Relaxed structures: Fm-3m Cu(100) on Fm-3m TbN(100)

2 cells of Cu(100) on 1 of TbN(100), with [010] along [011]; the film is strained by −2.6% and −2.6% in the plane and +3.2% along its normal. The learned potential PET-MAD placed the film on the substrate, for up to three pairs of terminations. DFT then relaxed up to 6 Å on each side of the interface, with the rest of the substrate held and the rest of the film rigid, and the same atoms of each slab alone.

The interface (14 Cu, 9 N and 9 Tb atoms), relaxed in r2SCAN+rVV10:
32
Lattice="3.4758 0 0 0 3.4758 0 0 0 46.08" pbc="T T F"
N 1.733 1.734 6.645
Tb 0 3.474 6.611
Tb 1.742 1.739 8.984
N 3.47 3.474 8.968
Tb 0 0 11.427
N 1.738 1.738 11.427
N 0 0 13.885
Tb 1.738 1.738 13.885
Tb 0 0 16.343
N 1.738 1.738 16.343
N 0 0 18.801
Tb 1.738 1.738 18.801
Tb 0 0 21.258
N 1.738 1.738 21.258
N 3.475 0 23.728
Tb 1.739 1.738 23.702
Tb 0 0.001 26.105
N 1.737 1.738 26.093
Cu 1.736 1.739 28.14
Cu 3.474 0.001 28.791
Cu 1.736 0.002 30.412
Cu 3.474 1.74 30.412
Cu 1.736 1.74 32.237
Cu 3.474 0.002 32.252
Cu 1.736 0.002 34.069
Cu 3.474 1.74 34.069
Cu 3.474 0.003 35.884
Cu 1.736 1.741 35.884
Cu 1.734 0.002 37.713
Cu 3.472 1.739 37.713
Cu 3.472 0.001 39.494
Cu 1.734 1.739 39.494

The slab of Fm-3m TbN(100) alone (9 N and 9 Tb atoms), relaxed in r2SCAN+rVV10:
18
Lattice="3.4758 0 0 0 3.4758 0 0 0 33.6" pbc="T T F"
N 1.733 1.734 7.099
Tb 0 3.474 7.065
Tb 1.742 1.739 9.438
N 3.47 3.474 9.421
Tb 0 0 11.881
N 1.738 1.738 11.881
N 0 0 14.339
Tb 1.738 1.738 14.339
Tb 0 0 16.797
N 1.738 1.738 16.797
N 0 0 19.255
Tb 1.738 1.738 19.255
Tb 0 0 21.712
N 1.738 1.738 21.712
N 3.474 0 24.199
Tb 1.739 1.738 24.171
N 1.735 1.741 26.509
Tb 0 3.475 26.564

The strained slab of Fm-3m Cu(100) alone (14 Cu atoms), relaxed in r2SCAN+rVV10:
14
Lattice="3.4758 0 0 0 3.4758 0 0 0 24" pbc="T T F"
Cu 3.469 0.003 6.573
Cu 1.732 1.74 6.573
Cu 1.732 0.003 8.356
Cu 3.471 1.741 8.357
Cu 3.472 0.005 10.185
Cu 1.734 1.741 10.186
Cu 1.736 0.005 12.002
Cu 3.474 1.743 12.002
Cu 3.474 0.006 13.817
Cu 1.736 1.744 13.817
Cu 1.734 0.004 15.646
Cu 3.472 1.742 15.646
Cu 3.472 0.004 17.427
Cu 1.734 1.741 17.427
